Relaxed structures: Cmcm InPO4(011) on Fd-3m Si(100)

1 cell of InPO4(011) on 4 of Si(100), with [100] along [001]; the film is strained by +4.0% and +1.9% in the plane and −1.8% along its normal. The learned potential PET-MAD placed the film on the substrate, for up to three pairs of terminations. DFT then relaxed up to 6 Å on each side of the interface, with the rest of the substrate held and the rest of the film rigid, and the same atoms of each slab alone.

The interface (8 H, 14 In, 56 O, 14 P and 68 Si atoms), relaxed in r2SCAN+rVV10:
160
Lattice="3.8403 3.8403 0 -7.6806 7.6806 0 0 0 56" pbc="T T F"
H -1.918 5.5 7.122
H 1.923 5.5 7.122
H -5.758 9.34 7.122
H -1.918 9.34 7.122
H -1.926 3.691 8.272
H 1.915 3.691 8.272
H -5.766 7.531 8.272
H -1.926 7.531 8.272
Si -1.921 2.223 8.496
Si 1.92 2.223 8.496
Si -5.761 6.063 8.496
Si -1.921 6.063 8.496
Si -0.001 1.896 9.787
Si -3.842 5.736 9.787
Si -0.001 5.736 9.787
Si -3.842 9.576 9.787
Si 0 3.818 11.143
Si -3.84 7.658 11.143
Si 0 7.658 11.143
Si -3.84 11.498 11.143
Si -1.921 3.842 12.499
Si 1.92 3.842 12.499
Si -5.761 7.683 12.499
Si -1.921 7.683 12.499
Si -1.92 1.92 13.854
Si 1.92 1.92 13.854
Si -5.76 5.76 13.854
Si -1.92 5.76 13.854
Si 0 1.92 15.212
Si -3.84 5.76 15.212
Si 0 5.76 15.212
Si -3.84 9.601 15.212
Si 0 0 16.569
Si -3.84 3.84 16.569
Si 0 3.84 16.569
Si -3.84 7.681 16.569
Si -1.92 3.84 17.927
Si 1.92 3.84 17.927
Si -5.76 7.681 17.927
Si -1.92 7.681 17.927
Si -1.92 1.92 19.285
Si 1.92 1.92 19.285
Si -5.76 5.76 19.285
Si -1.92 5.76 19.285
Si 0 1.92 20.643
Si -3.84 5.76 20.643
Si 0 5.76 20.643
Si -3.84 9.601 20.643
Si 0 0 22
Si -3.84 3.84 22
Si 0 3.84 22
Si -3.84 7.681 22
Si -1.92 3.84 23.358
Si 1.92 3.84 23.358
Si -5.76 7.681 23.358
Si -1.92 7.681 23.358
Si -1.92 1.92 24.716
Si 1.92 1.92 24.716
Si -5.76 5.76 24.716
Si -1.92 5.76 24.716
Si -0.004 1.952 26.004
Si -3.84 5.704 26.105
Si -0.008 5.802 26.107
Si -3.825 9.584 26.087
Si 0.046 0.069 27.334
Si -0.039 3.832 27.375
Si -3.805 7.625 27.444
Si -0.041 7.672 27.588
Si 1.934 3.828 28.605
Si -5.746 7.727 28.75
Si -1.868 3.849 28.838
Si -2.017 7.638 29.006
Si -5.039 9.688 29.899
Si -1.745 1.808 30.026
Si -2.604 9.724 30.065
Si -1.774 5.665 30.37
O -0.143 1.383 30.484
O -3.083 5.138 31.401
O 1.976 2.134 31.464
P 0.428 2.141 31.735
O -0.223 3.481 31.711
In 0.398 5.52 31.959
In -5.755 6.616 32.5
O 0.109 1.321 32.949
P -3.098 4.94 32.967
O 0.311 7.325 33.3
O -1.705 5.255 33.506
O -4.141 5.866 33.554
O 1.185 4.47 33.786
O -2.602 8.143 33.908
O -5.132 8.404 33.855
O -3.554 10.421 33.876
P -3.792 8.964 34.408
In 0.574 0.92 34.904
In -1.22 6.792 34.885
P 1.05 4.446 35.286
O 0.631 2.998 35.803
O 2.474 4.8 35.925
O 0.056 5.441 35.865
O -3.912 9.125 35.911
O -2.872 6.341 36.318
O -0.876 8.392 36.313
O -2.288 3.892 36.463
O -6.133 7.676 36.459
P -3.298 4.938 36.887
In -0.929 2.568 37.424
In -2.849 8.327 37.425
P -6.241 7.879 37.962
O 0.413 1.232 38.38
O -3.478 5.121 38.386
O -4.84 8.303 38.534
O -2.804 10.311 38.538
O -0.558 4.216 38.845
O 1.249 6.044 38.843
O 1.867 3.599 39.003
O -1.92 7.393 38.995
P 0.843 4.637 39.419
In -2.548 4.186 39.956
In -4.468 9.948 39.956
P -2.1 7.578 40.493
O 0.663 4.82 40.917
O -3.127 8.611 40.912
O -2.503 6.17 41.07
O -0.699 8.002 41.066
O 1.55 1.902 41.375
O 3.583 3.915 41.377
O -1.619 3.251 41.527
O -5.512 7.138 41.534
P -6.537 8.176 41.951
In 1.593 3.885 42.488
In -4.167 5.807 42.487
P -1.799 3.436 43.025
O -2.829 4.467 43.44
O -6.716 8.36 43.449
O -0.397 3.86 43.626
O 1.617 5.875 43.628
O -3.752 7.43 43.872
O -1.95 9.232 43.874
O 2.545 2.937 44.021
O -1.322 6.801 44.145
P -2.363 7.843 44.492
In -5.719 7.357 44.937
In -0.014 5.495 45.162
P 2.381 3.102 45.516
O 1.366 4.112 46.004
O -2.582 8.058 45.968
O -5.686 9.368 46.077
O -3.888 11.175 46.079
O -4.873 6.51 46.536
O -1.557 5.051 46.724
O 0.43 7.036 46.724
O -0.972 2.609 47.093
In 0.439 1.208 47.431
P -2.062 3.701 47.453
In -1.733 7.204 47.65
P -4.944 6.576 48.072
O -6.019 7.656 48.516
O -3.569 6.984 48.612
O -1.517 9.042 48.608
O -2.292 3.932 48.886

The strained slab of Cmcm InPO4(011) alone (14 In, 56 O and 14 P atoms), relaxed in r2SCAN+rVV10:
84
Lattice="3.8403 3.8403 0 -7.6806 7.6806 0 0 0 32" pbc="T T F"
O -0.498 1.582 6.743
O -5.919 8.377 7.45
O 1.335 3.194 7.463
P 0.714 1.82 7.653
O -2.672 3.315 7.946
In 1.777 5.149 8.101
O -3.941 5.507 8.101
In -4.881 7.174 8.742
P -3.01 4.494 8.877
O 0.005 1.655 9.091
O -1.742 5.239 9.338
O 1.252 4.357 9.946
O -2.934 7.912 9.89
O -5.03 9.09 9.924
O -2.848 10.487 9.896
O -3.763 4 10.099
P -3.564 9.213 10.45
In -1.321 6.594 10.9
In 0.729 1.113 10.963
P 1.138 4.464 11.447
O -3.652 9.332 11.949
O 0.737 3.04 12.01
O 2.574 4.856 12.003
O 0.13 5.463 11.956
O -2.91 6.367 12.372
O -6.057 7.78 12.535
O -0.867 8.36 12.467
O -2.201 3.966 12.573
P -3.281 4.951 12.977
In -0.911 2.581 13.514
In -2.831 8.34 13.515
P -6.223 7.892 14.052
O 0.43 1.245 14.47
O -3.46 5.134 14.476
O -4.823 8.316 14.624
O -2.786 10.324 14.628
O -0.541 4.229 14.935
O 1.267 6.057 14.933
O 1.885 3.612 15.093
O -1.903 7.406 15.085
P 0.861 4.65 15.509
In -2.53 4.199 16.047
In -4.45 9.961 16.046
P -2.082 7.591 16.583
O 0.681 4.833 17.007
O -3.109 8.624 17.002
O -2.485 6.183 17.16
O -0.682 8.015 17.156
O 1.568 1.915 17.465
O 3.6 3.928 17.467
O -1.602 3.264 17.617
O -5.495 7.151 17.624
P -6.519 8.189 18.041
In 1.611 3.898 18.578
In -4.149 5.82 18.577
P -1.781 3.449 19.115
O -2.811 4.48 19.53
O -6.699 8.373 19.539
O -0.38 3.873 19.716
O 1.635 5.888 19.718
O -3.735 7.443 19.962
O -1.932 9.245 19.965
O 2.563 2.95 20.111
O -1.304 6.814 20.235
P -2.345 7.856 20.582
In -5.701 7.37 21.027
In 0.004 5.508 21.252
P 2.398 3.115 21.605
O 1.384 4.125 22.094
O -2.564 8.071 22.058
O -5.668 9.381 22.167
O -3.871 11.188 22.169
O -4.856 6.523 22.626
O -1.539 5.064 22.814
O 0.448 7.049 22.813
O -0.954 2.622 23.183
In 0.456 1.221 23.521
P -2.044 3.714 23.543
In -1.715 7.217 23.74
P -4.926 6.589 24.163
O -6.002 7.669 24.606
O -3.552 6.997 24.702
O -1.499 9.055 24.698
O -2.275 3.945 24.975
